Relaxed structures from a DFT study of CHC adsorbed on Co/Si-terminated CoSi(100) precovered with 16.2 Si per nm²

They can include metastable forms and reference structures, such as a clean host or a free molecule. Learned potentials proposed many of the starting structures, and made any amorphous part.

A slab (C2Co48HSi67), relaxed in rev-vdW-DF2 with the first 48 atoms held:
118
Lattice="12.4992 0 0 -3.1248 9.3744 0 0 0 25" pbc="T T F"
Co 0 2.219 6
Co 6.25 2.219 6
Co 3.125 5.344 6
Co 9.374 5.344 6
Co 0 8.469 6
Co 6.25 8.469 6
Si 0.983 0 6.055
Si 7.232 0 6.055
Si 4.107 3.125 6.055
Si 10.357 3.125 6.055
Si 0.983 6.25 6.055
Si 7.232 6.25 6.055
Si 4.687 0.58 6.874
Si 10.937 0.58 6.874
Co 2.468 1.562 6.929
Co 8.718 1.562 6.929
Si 1.562 3.704 6.874
Si 7.812 3.704 6.874
Co -0.657 4.687 6.929
Co 5.593 4.687 6.929
Si -1.562 6.829 6.874
Si 4.687 6.829 6.874
Co 2.468 7.812 6.929
Co 8.718 7.812 6.929
Co 4.687 2.468 8.21
Co 10.937 2.468 8.21
Co 1.562 5.593 8.21
Co 7.812 5.593 8.21
Co -1.562 8.718 8.21
Co 4.687 8.718 8.21
Si 0.58 1.562 8.264
Si 6.829 1.562 8.264
Si 3.704 4.687 8.264
Si 9.954 4.687 8.264
Si 0.58 7.812 8.264
Si 6.829 7.812 8.264
Co 5.344 0 9.139
Co 11.594 0 9.139
Si 3.125 0.983 9.084
Si 9.374 0.983 9.084
Co 2.219 3.125 9.139
Co 8.469 3.125 9.139
Si 0 4.107 9.084
Si 6.25 4.107 9.084
Co -0.906 6.25 9.139
Co 5.344 6.25 9.139
Si 3.125 7.232 9.084
Si 9.374 7.232 9.084
Co 0.009 2.222 10.433
Co 6.248 2.201 10.438
Co 3.12 5.337 10.425
Co 9.386 5.331 10.418
Co 0.012 8.467 10.438
Co 6.24 8.465 10.427
Si 0.992 0.008 10.476
Si 7.23 0.012 10.495
Si 4.109 3.111 10.485
Si 10.362 3.123 10.487
Si 0.979 6.25 10.489
Si 7.237 6.26 10.455
Si 4.698 0.566 11.32
Si 10.944 0.576 11.286
Si 1.572 3.701 11.306
Si 7.825 3.704 11.272
Co 5.601 4.683 11.322
Si -1.552 6.835 11.273
Si 4.699 6.83 11.287
Co 8.73 7.81 11.303
Co 2.483 1.572 11.364
Co 8.728 1.577 11.371
Co -0.645 4.682 11.351
Co 2.457 7.807 11.378
Co 7.815 5.602 12.579
Co -1.541 8.732 12.65
Si 0.602 1.57 12.715
Co 4.676 2.425 12.689
Co 10.967 2.415 12.686
Si 3.73 4.661 12.674
Co 1.583 5.54 12.692
Si 6.83 7.854 12.722
Co 4.706 8.703 12.679
Si 6.838 1.556 12.772
Si 9.945 4.651 12.751
Si 0.589 7.784 12.829
Si 6.296 3.981 13.413
Si 3.144 7.074 13.426
Si 9.423 7.12 13.411
Si 3.123 0.899 13.537
Si 9.418 0.906 13.537
Si -0.021 4.05 13.503
Co -0.942 6.177 13.49
Co 8.523 9.263 13.492
Co 8.447 3.133 13.564
Co 5.342 6.171 13.576
Co 2.214 3.171 13.735
Co 2.318 9.27 13.685
Si 7.374 6.365 14.763
Si 4.206 3.018 15.015
Si 4.258 8.8 14.953
Si -2.093 9.295 14.962
Si 11.116 2.468 15.068
Si 2.078 5.341 15.106
Si 0.94 2.222 15.466
Si 9.585 4.143 15.489
Si 0.201 6.623 15.451
Si 0.645 8.938 15.473
Si -2.106 6.331 15.592
Si 5.347 1.177 15.727
Si 5.653 4.846 15.674
Si 4.077 6.565 15.706
Si 8.07 8.389 15.696
Si 7.473 3.297 15.764
Si 9.712 0.738 15.898
C 6.98 1.655 16.381
C 7.946 0.56 16.508
Si 2.479 3.542 16.57
Si -2.447 8.177 17.048
H 4.715 9.277 17.389

A slab (C2Co48HSi67), relaxed in rev-vdW-DF2 with the first 48 atoms held:
118
Lattice="12.4992 0 0 -3.1248 9.3744 0 0 0 25" pbc="T T F"
Co 0 2.219 6
Co 6.25 2.219 6
Co 3.125 5.344 6
Co 9.374 5.344 6
Co 0 8.469 6
Co 6.25 8.469 6
Si 0.983 0 6.055
Si 7.232 0 6.055
Si 4.107 3.125 6.055
Si 10.357 3.125 6.055
Si 0.983 6.25 6.055
Si 7.232 6.25 6.055
Si 4.687 0.58 6.874
Si 10.937 0.58 6.874
Co 2.468 1.562 6.929
Co 8.718 1.562 6.929
Si 1.562 3.704 6.874
Si 7.812 3.704 6.874
Co -0.657 4.687 6.929
Co 5.593 4.687 6.929
Si -1.562 6.829 6.874
Si 4.687 6.829 6.874
Co 2.468 7.812 6.929
Co 8.718 7.812 6.929
Co 4.687 2.468 8.21
Co 10.937 2.468 8.21
Co 1.562 5.593 8.21
Co 7.812 5.593 8.21
Co -1.562 8.718 8.21
Co 4.687 8.718 8.21
Si 0.58 1.562 8.264
Si 6.829 1.562 8.264
Si 3.704 4.687 8.264
Si 9.954 4.687 8.264
Si 0.58 7.812 8.264
Si 6.829 7.812 8.264
Co 5.344 0 9.139
Co 11.594 0 9.139
Si 3.125 0.983 9.084
Si 9.374 0.983 9.084
Co 2.219 3.125 9.139
Co 8.469 3.125 9.139
Si 0 4.107 9.084
Si 6.25 4.107 9.084
Co -0.906 6.25 9.139
Co 5.344 6.25 9.139
Si 3.125 7.232 9.084
Si 9.374 7.232 9.084
Co 0.021 2.203 10.434
Co 6.235 2.212 10.444
Co 3.131 5.335 10.432
Co 9.371 5.337 10.422
Co 0.004 8.471 10.44
Co 6.254 8.457 10.434
Si 7.235 0.011 10.473
Si 4.108 3.126 10.503
Si 10.363 3.116 10.465
Si 0.986 6.249 10.472
Si 7.24 6.255 10.485
Si -2.13 9.371 10.487
Si 4.698 0.598 11.309
Si 10.941 0.571 11.278
Co 8.712 1.558 11.331
Si 1.577 3.688 11.298
Si 7.798 3.719 11.27
Co -0.647 4.664 11.311
Si -1.564 6.836 11.269
Si 4.701 6.834 11.289
Co 2.486 7.835 11.33
Co 2.487 1.56 11.368
Co 5.587 4.709 11.376
Co 8.755 7.83 11.363
Co 10.988 2.401 12.613
Co 1.558 5.564 12.63
Co 4.687 2.464 12.727
Si 9.963 4.625 12.714
Si 3.721 4.7 12.732
Co 7.823 5.606 12.662
Si 0.597 7.789 12.702
Si 6.87 7.819 12.692
Co -1.519 8.699 12.738
Co 4.711 8.674 12.678
Si 0.628 1.507 12.751
Si 6.835 1.53 12.774
Co -0.916 6.133 13.414
Si 3.078 7.146 13.424
Si 3.173 0.91 13.512
Si 9.345 0.971 13.469
Co 8.439 3.107 13.464
Si 0.015 4.01 13.461
Si 6.27 4.024 13.5
Si 9.432 7.15 13.494
Co 2.221 9.307 13.614
Co 11.501 0.004 13.661
Co 2.275 3.139 13.657
Co 5.365 6.284 13.726
Si 11.714 2.105 14.916
Si 5.25 8.331 14.908
Si 7.368 6.083 15.004
Si 0.601 6.103 15.055
Si -1.318 8.972 15.142
Si 4.351 2.945 15.167
Si 8.94 4.339 15.306
Si 0.992 8.395 15.396
Si 6.054 1.372 15.457
Si 1.515 1.887 15.527
Si -1.878 6.023 15.498
Si 8.318 2.118 15.643
Si 2.142 4.472 15.601
Si 3.709 6.302 15.569
Si 8.539 7.997 15.694
Si 10.094 0.434 15.791
Si 5.527 4.904 15.934
C 2.644 9.001 15.862
C 3.819 8.118 16.195
Si -2.066 7.783 17.107
Si 2.861 2.893 17.204
H 4.188 8.252 17.225

A slab (Co48Si67), relaxed in rev-vdW-DF2 with the first 48 atoms held:
115
Lattice="12.4992 0 0 -3.1248 9.3744 0 0 0 25" pbc="T T F"
Co 0 2.219 6
Co 6.25 2.219 6
Co 3.125 5.344 6
Co 9.374 5.344 6
Co 0 8.469 6
Co 6.25 8.469 6
Si 0.983 0 6.055
Si 7.232 0 6.055
Si 4.107 3.125 6.055
Si 10.357 3.125 6.055
Si 0.983 6.25 6.055
Si 7.232 6.25 6.055
Si 4.687 0.58 6.874
Si 10.937 0.58 6.874
Co 2.468 1.562 6.929
Co 8.718 1.562 6.929
Si 1.562 3.704 6.874
Si 7.812 3.704 6.874
Co -0.657 4.687 6.929
Co 5.593 4.687 6.929
Si -1.562 6.829 6.874
Si 4.687 6.829 6.874
Co 2.468 7.812 6.929
Co 8.718 7.812 6.929
Co 4.687 2.468 8.21
Co 10.937 2.468 8.21
Co 1.562 5.593 8.21
Co 7.812 5.593 8.21
Co -1.562 8.718 8.21
Co 4.687 8.718 8.21
Si 0.58 1.562 8.264
Si 6.829 1.562 8.264
Si 3.704 4.687 8.264
Si 9.954 4.687 8.264
Si 0.58 7.812 8.264
Si 6.829 7.812 8.264
Co 5.344 0 9.139
Co 11.594 0 9.139
Si 3.125 0.983 9.084
Si 9.374 0.983 9.084
Co 2.219 3.125 9.139
Co 8.469 3.125 9.139
Si 0 4.107 9.084
Si 6.25 4.107 9.084
Co -0.906 6.25 9.139
Co 5.344 6.25 9.139
Si 3.125 7.232 9.084
Si 9.374 7.232 9.084
Co 0.018 2.224 10.441
Co 6.236 2.208 10.424
Co 3.125 5.323 10.431
Co 9.385 5.347 10.43
Co 0 8.461 10.44
Co 6.258 8.462 10.421
Si 0.991 0.008 10.498
Si 7.234 0.003 10.456
Si 4.104 3.114 10.486
Si 10.367 3.139 10.469
Si 0.981 6.234 10.488
Si 7.246 6.266 10.479
Si 4.695 0.564 11.294
Si 10.937 0.582 11.281
Co 8.714 1.572 11.314
Si 1.57 3.691 11.331
Si 7.813 3.721 11.264
Co 5.612 4.68 11.325
Si 4.716 6.806 11.28
Si -1.569 6.852 11.294
Co 2.472 7.793 11.336
Co 2.481 1.56 11.379
Co -0.641 4.688 11.354
Co 8.734 7.844 11.362
Co 10.964 2.422 12.61
Co 7.839 5.612 12.633
Co 4.717 8.684 12.598
Si 6.833 1.541 12.704
Co 4.703 2.427 12.689
Si 3.759 4.659 12.702
Co 1.594 5.547 12.7
Si 6.845 7.838 12.733
Co -1.531 8.735 12.735
Si 0.606 1.552 12.785
Si 9.957 4.645 12.753
Si 0.603 7.761 12.772
Si 3.155 7.105 13.409
Si 3.198 0.881 13.505
Si 9.317 0.947 13.45
Co 8.413 3.081 13.508
Si 6.283 4.001 13.451
Si -0.04 4.073 13.548
Co -0.948 6.198 13.481
Si 9.414 7.213 13.515
Co 2.279 9.272 13.547
Co 5.393 6.175 13.597
Co 11.446 0.051 13.666
Co 2.263 3.129 13.686
Si 11.471 2.245 14.938
Si 4.461 8.709 14.884
Si 4.621 2.799 15.035
Si 7.4 6.131 14.953
Si 2.197 5.06 15.09
Si -1.386 9.04 15.147
Si 8.965 4.367 15.346
Si 1.242 1.905 15.412
Si 0.382 6.393 15.384
Si 1.047 8.703 15.457
Si -1.904 6.08 15.64
Si 4.029 6.497 15.62
Si 5.916 0.916 15.724
Si 8.127 2.209 15.725
Si 8.278 8.169 15.701
Si 9.905 0.608 15.823
Si 5.639 4.859 15.895
Si 2.768 3.261 16.482
Si -2.309 7.946 17.082
